Relaxed structures from a DFT study of C on Si's site at the stacking fault on (0001) in TaSi2 (P6222)

They can include metastable forms and reference structures, such as a clean host or a free molecule. Learned potentials proposed many of the starting structures, and made any amorphous part.

A guest at one site (CSi95Ta48), relaxed in r2SCAN:
144
Lattice="9.5525 0 0 -4.7762 8.2727 0 -1.1941 2.0682 26.3505" pbc="T T T"
Si 1.138 0.655 1.044
Si 5.914 0.655 1.044
Ta -1.191 2.069 1.043
Ta 3.585 2.068 1.044
Si 1.256 3.481 1.044
Si 6.032 3.482 1.044
Si -1.25 4.792 1.045
Si 3.526 4.792 1.044
Ta -3.58 6.205 1.044
Ta 1.197 6.205 1.044
Si -1.132 7.618 1.043
Si 3.644 7.617 1.044
Si 0.003 1.309 3.232
Si 4.78 1.309 3.234
Si 2.394 2.826 3.233
Si 7.168 2.824 3.233
Ta 0.004 4.135 3.236
Ta 4.78 4.136 3.234
Si -2.387 5.446 3.235
Si 2.392 5.447 3.235
Si 0.005 6.962 3.233
Si 4.78 6.961 3.236
Ta -2.384 8.271 3.233
Ta 2.392 8.272 3.233
Si 3.648 0.653 5.423
Si 8.423 0.655 5.424
Ta 1.196 2.067 5.413
Ta 5.974 2.067 5.421
Si -1.251 3.477 5.425
Si 3.528 3.48 5.427
Si 1.261 4.789 5.427
Si 6.033 4.788 5.426
Ta -1.189 6.201 5.418
Ta 3.589 6.2 5.426
Si -3.636 7.618 5.425
Si 1.141 7.61 5.423
Si 1.145 0.663 7.613
Si 5.928 0.652 7.601
Ta -1.189 2.07 7.617
Ta 3.588 2.062 7.615
Si 1.259 3.472 7.604
Si 6.014 3.479 7.632
Si -1.25 4.792 7.611
Si 3.55 4.789 7.632
Ta -3.576 6.209 7.612
Ta 1.211 6.196 7.621
Si -1.127 7.606 7.608
Si 3.654 7.614 7.615
Si 4.786 1.229 9.758
Si 0.021 1.292 9.807
Si 7.172 2.849 9.799
Si 2.422 2.86 9.813
Ta 0.013 4.135 9.81
Si -2.401 5.412 9.793
Si 2.41 5.415 9.81
Si 0.001 6.964 9.796
Si 4.786 6.997 9.799
Ta -2.375 8.263 9.806
Ta 2.401 8.271 9.812
Ta 4.736 4.049 9.911
C 3.528 2.95 11.604
Ta 1.259 2.126 11.946
Ta 5.91 2.135 11.92
Ta -1.202 6.189 11.937
Ta 3.577 6.278 11.945
Si -1.204 3.363 11.989
Si 1.239 4.954 11.994
Si 5.957 4.96 12.01
Si -3.578 7.496 11.989
Si 1.167 7.491 11.989
Si 3.587 9.088 11.987
Si -1.192 9.189 11.993
Si 2.379 1.354 14.216
Si 7.152 1.364 14.208
Si -0.006 2.789 14.216
Si 4.764 2.809 14.237
Ta 2.392 4.112 14.176
Ta 7.159 4.14 14.198
Si 0.006 5.494 14.216
Si 4.732 5.466 14.19
Si -2.391 6.936 14.21
Si 2.375 6.933 14.222
Ta -0.013 8.295 14.185
Ta 4.765 8.283 14.189
Si -1.224 3.379 16.437
Si 3.552 3.382 16.436
Si 1.214 4.9 16.424
Si 5.979 4.911 16.427
Si -3.615 7.505 16.432
Si 1.162 7.518 16.435
Si -1.177 9.044 16.43
Si 3.597 9.046 16.433
Ta 1.185 2.079 16.48
Ta 5.965 2.077 16.481
Ta -1.2 6.21 16.48
Ta 3.572 6.208 16.481
Si 2.452 2.728 18.636
Si 7.228 2.731 18.636
Ta -0.003 4.14 18.63
Ta 4.774 4.138 18.634
Si -2.459 5.55 18.634
Si 2.314 5.55 18.633
Si 0.064 6.867 18.635
Si 4.838 6.865 18.635
Ta -2.393 8.275 18.629
Ta 2.383 8.276 18.633
Si -4.849 9.686 18.635
Si -0.073 9.686 18.636
Si -0.058 2.724 20.822
Si 4.719 2.723 20.823
Ta -2.39 4.139 20.826
Ta 2.387 4.14 20.825
Si 0.054 5.554 20.822
Si 4.83 5.554 20.822
Si -2.446 6.86 20.82
Si 2.331 6.859 20.822
Ta -4.779 8.276 20.825
Ta -0.002 8.275 20.826
Si -2.335 9.69 20.822
Si 2.442 9.691 20.823
Ta 1.193 2.071 23.017
Ta 5.969 2.071 23.018
Si -1.194 3.381 23.015
Si 3.581 3.381 23.015
Si 1.193 4.897 23.015
Si 5.969 4.897 23.015
Ta -1.195 6.207 23.017
Ta 3.582 6.207 23.018
Si -3.582 7.518 23.014
Si 1.193 7.517 23.014
Si -1.195 9.033 23.015
Si 3.581 9.033 23.015
Si 2.448 2.725 25.205
Si 7.224 2.725 25.205
Ta 0 4.138 25.205
Ta 4.777 4.138 25.205
Si -2.446 5.551 25.205
Si 2.33 5.55 25.206
Si 0.059 6.862 25.205
Si 4.836 6.862 25.205
Ta -2.388 8.274 25.205
Ta 2.388 8.274 25.204
Si -4.834 9.686 25.206
Si -0.058 9.686 25.206

A guest at one site (CSi95Ta48), relaxed in r2SCAN:
144
Lattice="9.5525 0 0 -4.7762 8.2727 0 -1.1941 2.0682 26.3505" pbc="T T T"
Si 1.133 0.658 1.038
Si 5.909 0.658 1.038
Ta -1.197 2.072 1.037
Ta 3.581 2.072 1.038
Si 1.251 3.483 1.038
Si 6.027 3.484 1.038
Si -1.255 4.795 1.038
Si 3.521 4.795 1.038
Ta 1.192 6.207 1.037
Ta 5.967 6.207 1.038
Si -1.138 7.621 1.037
Si 3.639 7.62 1.038
Si -0.003 1.312 3.227
Si 4.772 1.313 3.227
Si 2.386 2.828 3.226
Si 7.162 2.827 3.226
Ta -0.003 4.138 3.228
Ta 4.773 4.138 3.226
Si -2.392 5.45 3.227
Si 2.385 5.45 3.227
Si -0.001 6.965 3.228
Si 4.775 6.963 3.228
Ta -2.391 8.275 3.227
Ta 2.385 8.274 3.227
Si 3.636 0.658 5.418
Si 8.413 0.656 5.417
Ta 1.19 2.071 5.41
Ta 5.968 2.07 5.412
Si -1.254 3.484 5.418
Si 3.521 3.483 5.417
Si 1.249 4.792 5.418
Si 6.026 4.794 5.416
Ta -1.197 6.208 5.412
Ta 3.578 6.207 5.414
Si -3.644 7.621 5.417
Si 1.133 7.622 5.42
Si 1.13 0.661 7.607
Si 5.899 0.666 7.608
Ta 3.58 2.072 7.608
Ta 8.354 2.067 7.604
Si 1.256 3.476 7.604
Si 6.022 3.48 7.603
Si -1.258 4.795 7.6
Si 3.522 4.795 7.605
Ta 1.191 6.206 7.609
Ta 5.964 6.208 7.607
Si -1.143 7.62 7.605
Si 3.64 7.617 7.604
Si 0.012 1.307 9.806
Si 4.756 1.289 9.814
Si 2.366 2.828 9.803
Si 7.155 2.847 9.773
Ta -0.004 4.142 9.793
Ta 4.767 4.132 9.806
Si -2.39 5.433 9.783
Si 2.39 5.416 9.79
Si -0.009 6.986 9.785
Si 4.771 6.996 9.792
Ta -2.392 8.276 9.812
Ta 2.389 8.284 9.793
Ta 5.98 2.067 11.935
Ta -1.191 6.2 11.937
Ta 3.579 6.207 11.947
Ta 1.197 2.066 12.034
Si 3.58 3.323 12.011
Si -1.228 3.355 11.963
Si 1.207 4.927 11.983
Si 5.971 4.949 11.982
Si -3.585 7.493 12.006
Si 1.181 7.485 11.972
Si 3.578 9.058 11.987
Si -1.21 9.057 12.074
Si 7.158 1.355 14.222
C 1.448 1.897 14.217
Si 4.769 2.756 14.224
Si -0.197 2.921 14.224
Ta 2.331 4.052 14.203
Ta 7.114 4.165 14.206
Si 0.007 5.518 14.218
Si 4.756 5.512 14.22
Si 2.365 6.93 14.221
Si -2.356 6.957 14.22
Ta 0.076 8.249 14.205
Ta -4.723 8.374 14.209
Ta 1.193 2.074 16.385
Si 3.569 3.357 16.419
Si 1.219 4.906 16.444
Si 5.984 4.921 16.445
Si -3.597 7.513 16.421
Si -1.19 9.039 16.356
Si 3.596 9.033 16.445
Ta 5.985 2.075 16.492
Si -1.234 3.388 16.468
Ta -1.188 6.203 16.486
Ta 3.581 6.212 16.473
Si 1.164 7.514 16.46
Si 2.432 2.727 18.618
Ta 0.003 4.137 18.645
Ta 4.769 4.135 18.629
Si -2.45 5.547 18.641
Si 2.324 5.549 18.633
Si 0.062 6.864 18.64
Si 4.844 6.869 18.628
Ta -2.388 8.273 18.616
Ta 2.391 8.281 18.64
Si -4.826 9.688 18.615
Si -0.081 9.673 18.608
Si 7.234 2.724 18.654
Si -0.059 2.72 20.825
Si 4.718 2.718 20.813
Ta -2.391 4.141 20.829
Ta 2.389 4.137 20.819
Si 0.058 5.551 20.824
Si 4.834 5.556 20.817
Si -2.447 6.868 20.817
Si 2.332 6.86 20.821
Ta -4.778 8.277 20.821
Ta -0.001 8.277 20.821
Si -2.332 9.69 20.816
Si 2.445 9.69 20.825
Ta 1.194 2.07 23.017
Ta 5.968 2.071 23.014
Si -1.193 3.381 23.011
Si 3.583 3.382 23.007
Si 1.194 4.894 23.01
Si 5.968 4.898 23.011
Ta -1.195 6.208 23.013
Ta 3.581 6.207 23.013
Si -3.584 7.52 23.008
Si 1.194 7.518 23.011
Si -1.197 9.034 23.009
Si 3.582 9.032 23.011
Si 2.447 2.728 25.2
Si 7.221 2.728 25.2
Ta -0.002 4.139 25.2
Ta 4.774 4.14 25.2
Si -2.449 5.552 25.199
Si 2.328 5.552 25.2
Si 0.058 6.863 25.199
Si 4.832 6.864 25.2
Ta -2.391 8.276 25.199
Ta 2.385 8.276 25.2
Si -4.837 9.689 25.202
Si -0.061 9.687 25.2

A guest at one site (CSi95Ta48), relaxed in r2SCAN:
144
Lattice="9.5525 0 0 -4.7762 8.2727 0 -1.1941 2.0682 26.3505" pbc="T T T"
Si 1.133 0.655 1.048
Si 5.91 0.655 1.049
Ta 3.58 2.068 1.047
Ta 8.356 2.068 1.048
Si 1.249 3.482 1.049
Si 6.028 3.48 1.049
Si -1.254 4.792 1.049
Si 3.521 4.792 1.048
Ta 1.191 6.205 1.047
Ta 5.969 6.204 1.049
Si -1.137 7.617 1.048
Si 3.638 7.617 1.049
Si -0.004 1.308 3.238
Si 4.774 1.311 3.237
Si 2.386 2.826 3.233
Si 7.165 2.828 3.241
Ta -0.005 4.134 3.244
Ta 4.774 4.136 3.238
Si -2.391 5.444 3.24
Si 2.382 5.448 3.236
Si -0.002 6.961 3.238
Si 4.775 6.965 3.239
Ta -2.392 8.273 3.239
Ta 2.386 8.273 3.242
Si 3.637 0.656 5.427
Si 8.406 0.673 5.443
Ta 1.193 2.073 5.415
Ta 5.969 2.069 5.423
Si 3.518 3.483 5.425
Si 1.249 4.789 5.432
Si 6.023 4.795 5.431
Ta -1.199 6.202 5.424
Ta 3.58 6.207 5.421
Si -3.64 7.626 5.439
Si 1.126 7.62 5.428
Si -1.246 3.462 5.457
Si 1.124 0.675 7.609
Si 5.902 0.664 7.612
Ta 3.568 2.07 7.61
Si 1.22 3.459 7.628
Si 6.033 3.468 7.617
Si -1.269 4.803 7.615
Si 3.519 4.802 7.617
Ta 1.178 6.207 7.618
Ta 5.955 6.214 7.632
Si -1.156 7.617 7.624
Si 3.62 7.595 7.597
Ta -1.167 2.03 7.708
Si 4.767 1.3 9.785
Si 2.356 2.878 9.766
Si 7.178 2.882 9.803
Ta 4.763 4.124 9.806
Ta -0.008 4.196 9.803
Si -2.409 5.44 9.796
Si 2.399 5.432 9.786
Si -0.008 7.001 9.791
Si 4.763 7.131 9.802
Ta -2.441 8.323 9.823
Ta 2.426 8.327 9.788
C -0.079 0.942 10
Ta 1.148 1.986 11.824
Ta 5.971 2.063 11.93
Ta -1.186 6.198 11.933
Ta 3.589 6.2 11.932
Si 3.621 9.072 11.929
Si -1.188 3.336 11.971
Si 3.55 3.326 11.979
Si 1.213 4.939 11.98
Si 5.973 4.91 11.985
Si -3.586 7.43 12.014
Si 1.195 7.484 11.973
Si -1.184 9.062 11.981
Si 7.172 1.344 14.213
Si 2.373 1.364 14.181
Si 0.024 2.77 14.188
Si 4.772 2.775 14.213
Ta -2.376 4.127 14.188
Ta 2.393 4.136 14.197
Si 0.012 5.481 14.211
Si 4.781 5.484 14.217
Si -2.385 6.919 14.224
Si 2.391 6.917 14.214
Ta 0.001 8.27 14.195
Ta 4.776 8.268 14.191
Si -1.208 3.363 16.428
Si 3.561 3.368 16.433
Si 1.223 4.899 16.435
Si 6 4.896 16.434
Si -3.603 7.503 16.435
Si 1.175 7.502 16.432
Si -1.171 9.037 16.427
Si 3.611 9.033 16.431
Ta 1.199 2.063 16.475
Ta 5.976 2.062 16.479
Ta -1.189 6.199 16.482
Ta 3.587 6.201 16.486
Si 2.457 2.723 18.635
Si 7.236 2.725 18.634
Ta 0.001 4.134 18.632
Ta 4.777 4.134 18.632
Si -2.454 5.544 18.636
Si 2.322 5.544 18.638
Si 0.07 6.861 18.636
Si 4.849 6.86 18.638
Ta -2.386 8.271 18.633
Ta 2.391 8.271 18.631
Si -4.841 9.681 18.635
Si -0.067 9.68 18.633
Si -0.055 2.719 20.823
Si 4.722 2.718 20.823
Ta -2.386 4.134 20.827
Ta 2.39 4.135 20.827
Si 0.057 5.55 20.823
Si 4.833 5.55 20.824
Si -2.442 6.856 20.824
Si 2.334 6.856 20.823
Ta -4.775 8.271 20.827
Ta 0.001 8.271 20.827
Si -2.331 9.687 20.823
Si 2.445 9.687 20.823
Ta 1.194 2.066 23.02
Ta 5.971 2.067 23.02
Si -1.193 3.377 23.017
Si 3.583 3.377 23.017
Si 1.194 4.893 23.017
Si 5.971 4.892 23.017
Ta -1.193 6.203 23.02
Ta 3.582 6.203 23.02
Si -3.581 7.514 23.017
Si 1.195 7.514 23.017
Si -1.194 9.029 23.017
Si 3.582 9.029 23.017
Si 2.446 2.723 25.208
Si 7.223 2.724 25.209
Ta -0.002 4.137 25.209
Ta 4.775 4.136 25.208
Si -2.448 5.549 25.209
Si 2.328 5.549 25.208
Si 0.058 6.86 25.208
Si 4.834 6.86 25.209
Ta -2.389 8.273 25.208
Ta 2.387 8.273 25.208
Si -4.836 9.685 25.209
Si -0.06 9.685 25.208

A guest at one site (CSi95Ta48), relaxed in r2SCAN:
144
Lattice="9.5525 0 0 -4.7762 8.2727 0 -1.1941 2.0682 26.3505" pbc="T T T"
Si 1.114 0.637 1.041
Ta 3.66 2.108 1.039
Ta 8.32 2.065 1.038
C 5.897 3.419 1.016
Si 1.257 3.463 1.032
Si -1.267 4.777 1.041
Si 3.494 4.809 1.008
Ta 1.175 6.188 1.041
Ta 5.953 6.161 1.045
Si -1.144 7.622 1.05
Si 3.646 7.615 1.041
Si 5.918 0.613 1.073
Ta 4.831 4.086 3.074
Si 0.001 1.3 3.215
Si 4.78 1.274 3.227
Si 2.401 2.808 3.21
Si 7.155 2.814 3.196
Ta 0.01 4.113 3.212
Si -2.379 5.429 3.213
Si 2.404 5.43 3.22
Si 0.001 6.942 3.225
Si 4.782 6.946 3.219
Ta -2.391 8.259 3.222
Ta 2.396 8.257 3.233
Si 3.642 0.637 5.409
Si 8.424 0.645 5.409
Ta 5.978 2.049 5.395
Ta 1.209 2.056 5.399
Si -1.251 3.458 5.394
Si 3.554 3.47 5.37
Si 1.262 4.773 5.404
Si 6.007 4.772 5.382
Ta -1.199 6.185 5.4
Ta 3.589 6.192 5.402
Si -3.639 7.602 5.405
Si 1.141 7.597 5.411
Si 1.137 0.647 7.592
Si 5.913 0.645 7.593
Ta 3.587 2.057 7.588
Ta 8.361 2.054 7.594
Si 1.26 3.461 7.59
Si 6.034 3.462 7.588
Si -1.253 4.778 7.588
Si 3.525 4.779 7.589
Ta 1.197 6.188 7.595
Ta 5.973 6.188 7.589
Si -1.132 7.596 7.594
Si 3.646 7.598 7.593
Si 0.003 1.273 9.778
Si 4.778 1.275 9.777
Si 2.391 2.834 9.777
Si 7.165 2.835 9.778
Ta 0.003 4.123 9.79
Ta 4.78 4.122 9.791
Si -2.385 5.41 9.777
Si 2.393 5.41 9.777
Si 0.002 6.971 9.78
Si 4.779 6.971 9.778
Ta -2.386 8.259 9.792
Ta 2.391 8.259 9.793
Ta 1.195 2.056 11.934
Ta 5.97 2.056 11.934
Ta -1.194 6.192 11.934
Ta 3.583 6.192 11.934
Si -1.204 3.332 11.986
Si 3.572 3.332 11.987
Si 1.207 4.917 11.986
Si 5.983 4.918 11.986
Si -3.592 7.468 11.987
Si 1.184 7.468 11.988
Si -1.182 9.054 11.986
Si 3.595 9.054 11.987
Si 2.39 1.345 14.226
Si 7.167 1.345 14.225
Si 0.001 2.774 14.225
Si 4.776 2.774 14.226
Ta 2.389 4.127 14.209
Ta 7.166 4.127 14.209
Si 0.002 5.481 14.225
Si 4.779 5.481 14.226
Si -2.388 6.91 14.225
Si 2.389 6.91 14.225
Ta 0.001 8.264 14.209
Ta 4.778 8.264 14.209
Si -1.216 3.366 16.45
Si 1.219 4.897 16.449
Si 5.995 4.898 16.45
Si 1.171 7.502 16.45
Si 3.607 9.034 16.449
Ta 1.196 2.064 16.498
Ta 5.972 2.064 16.498
Si 3.56 3.366 16.45
Ta -1.193 6.2 16.497
Ta 3.584 6.2 16.498
Si -3.605 7.502 16.451
Si -1.169 9.034 16.45
Ta -0.002 4.135 18.648
Ta 4.775 4.136 18.65
Ta 2.386 8.271 18.648
Si 2.455 2.726 18.653
Si 7.232 2.726 18.653
Si -2.457 5.545 18.653
Si 2.319 5.544 18.653
Si 0.067 6.862 18.65
Si 4.843 6.86 18.652
Ta -2.39 8.271 18.651
Si -4.846 9.682 18.651
Si -0.068 9.683 18.652
Si -0.057 2.72 20.838
Si 4.715 2.721 20.84
Ta 2.389 4.136 20.848
Ta 7.159 4.137 20.847
Si 0.052 5.552 20.836
Si 4.829 5.552 20.843
Si -2.451 6.857 20.843
Si 2.33 6.856 20.838
Ta -0.005 8.274 20.842
Ta 4.774 8.272 20.842
Si -2.334 9.692 20.84
Si 2.442 9.689 20.837
Ta 1.198 2.077 23.034
Ta 5.97 2.069 23.031
Si -1.2 3.377 23.028
Si 1.187 4.893 23.023
Ta -1.206 6.199 23.033
Ta 3.578 6.21 23.04
Si -3.595 7.517 23.04
Si 1.187 7.52 23.023
Si -1.199 9.037 23.029
Si 3.585 9.03 23.026
Si 3.595 3.4 23.062
Si 5.951 4.875 23.05
Si 2.444 2.732 25.223
Si 7.218 2.727 25.215
Ta -0.008 4.131 25.21
Si -2.451 5.555 25.22
Si 2.301 5.563 25.203
Si 4.826 6.839 25.25
Si 0.047 6.862 25.209
Ta -2.398 8.282 25.221
Ta 2.384 8.278 25.201
Si -4.837 9.681 25.22
Si -0.06 9.697 25.214
Ta 4.764 4.199 25.356

A guest at one site (CSi95Ta48), relaxed in r2SCAN:
144
Lattice="9.5525 0 0 -4.7762 8.2727 0 -1.1941 2.0682 26.3505" pbc="T T T"
Ta 3.594 2.134 0.886
Si 1.14 0.659 1.026
Si 5.913 0.664 1.017
Ta -1.187 2.064 1.031
Si 1.258 3.49 1.021
Si 6.059 3.497 1.039
Si -1.24 4.796 1.032
Si 3.533 4.768 0.986
Ta -3.579 6.211 1.04
Ta 1.204 6.215 1.02
Si -1.134 7.631 1.027
Si 3.643 7.615 1.021
Si 0.006 1.31 3.212
Si 4.763 1.332 3.179
Si 2.408 2.807 3.19
Si 7.172 2.826 3.217
Ta 0.012 4.132 3.21
Ta 4.781 4.143 3.202
Si 2.402 5.449 3.2
Si -2.381 5.453 3.218
Si 0.005 6.969 3.211
Si 4.774 6.962 3.215
Ta -2.388 8.275 3.212
Ta 2.384 8.282 3.209
Si 3.645 0.656 5.398
Si 8.418 0.655 5.401
Ta 1.199 2.071 5.392
Ta 5.969 2.07 5.39
Si -1.247 3.484 5.403
Si 3.527 3.483 5.395
Si 1.26 4.792 5.395
Si 6.031 4.791 5.4
Ta -1.189 6.207 5.397
Ta 3.585 6.206 5.397
Si -3.638 7.621 5.401
Si 1.138 7.623 5.398
Si 1.136 0.661 7.587
Si 5.912 0.661 7.588
Ta -1.193 2.069 7.591
Ta 3.583 2.069 7.589
Si 1.255 3.477 7.588
Si 6.031 3.475 7.587
Si -1.252 4.797 7.59
Si 3.525 4.795 7.588
Ta -3.582 6.204 7.591
Ta 1.195 6.205 7.588
Si -1.135 7.615 7.588
Si 3.642 7.613 7.59
Si -0.001 1.284 9.775
Si 4.775 1.284 9.775
Si 2.386 2.846 9.776
Si 7.163 2.846 9.777
Ta 0 4.133 9.79
Ta 4.776 4.133 9.79
Si -2.388 5.42 9.776
Si 2.388 5.421 9.774
Si -0.002 6.983 9.776
Si 4.774 6.983 9.777
Ta -2.389 8.27 9.79
Ta 2.387 8.27 9.79
Ta 1.192 2.062 11.932
Ta 5.969 2.062 11.932
Ta -1.196 6.198 11.933
Ta 3.58 6.199 11.932
Si -1.206 3.338 11.985
Si 3.57 3.338 11.984
Si 1.204 4.924 11.985
Si 5.98 4.923 11.985
Si -3.594 7.475 11.985
Si 1.182 7.474 11.984
Si -1.184 9.06 11.985
Si 3.592 9.06 11.985
Si 2.386 1.345 14.223
Si 7.162 1.345 14.223
Si -0.004 2.774 14.223
Si 4.773 2.774 14.224
Ta 2.386 4.127 14.208
Ta 7.162 4.128 14.207
Si -0.002 5.481 14.224
Si 4.774 5.482 14.223
Si -2.391 6.909 14.225
Si 2.385 6.91 14.224
Ta -0.003 8.263 14.207
Ta 4.773 8.263 14.208
Si -1.222 3.36 16.448
Si 3.556 3.361 16.449
Si 1.215 4.891 16.448
Si 5.989 4.891 16.449
Si -3.613 7.496 16.449
Si 1.166 7.496 16.449
Si -1.174 9.027 16.446
Si 3.6 9.027 16.448
Ta 1.191 2.058 16.495
Ta 5.967 2.058 16.495
Ta -1.198 6.193 16.498
Ta 3.577 6.193 16.496
Si 2.453 2.715 18.647
Si 7.228 2.716 18.648
Ta -0.005 4.125 18.646
Ta -2.393 8.259 18.645
Si -4.851 9.671 18.647
Si -0.072 9.669 18.646
Ta 4.769 4.128 18.652
Si -2.465 5.534 18.651
Si 2.314 5.536 18.652
Si 0.066 6.848 18.652
Si 4.84 6.849 18.651
Ta 2.382 8.259 18.65
Si -0.065 2.713 20.829
Si 4.717 2.707 20.829
Ta 2.378 4.12 20.841
Ta 7.146 4.127 20.839
Si 0.053 5.532 20.845
Si -2.455 6.841 20.834
Ta 0.003 8.257 20.839
Ta 4.768 8.263 20.837
Si -2.34 9.671 20.827
Si 2.441 9.675 20.833
Si 4.799 5.545 20.868
Si 2.352 6.841 20.856
Ta 1.184 2.056 23.011
Ta 5.971 2.059 23.02
Si 3.575 3.348 23.014
Si -1.198 3.371 23.025
Si 1.199 4.885 23.041
Si 5.955 4.88 23.03
Ta -1.206 6.185 23.031
Si -3.6 7.501 23.021
Si 1.183 7.5 23.027
Si -1.197 9.014 23.016
Si 3.574 9.018 23.021
Ta 3.524 6.156 23.17
Si 2.438 2.686 25.168
Si 7.242 2.708 25.2
Ta 0.033 4.135 25.203
Ta 4.699 4.179 25.203
Si -2.451 5.533 25.209
C 2.47 5.507 25.241
Si 0.072 6.847 25.199
Si 4.864 6.881 25.234
Ta 2.404 8.231 25.196
Ta -2.371 8.26 25.2
Si -4.842 9.685 25.201
Si -0.052 9.691 25.191
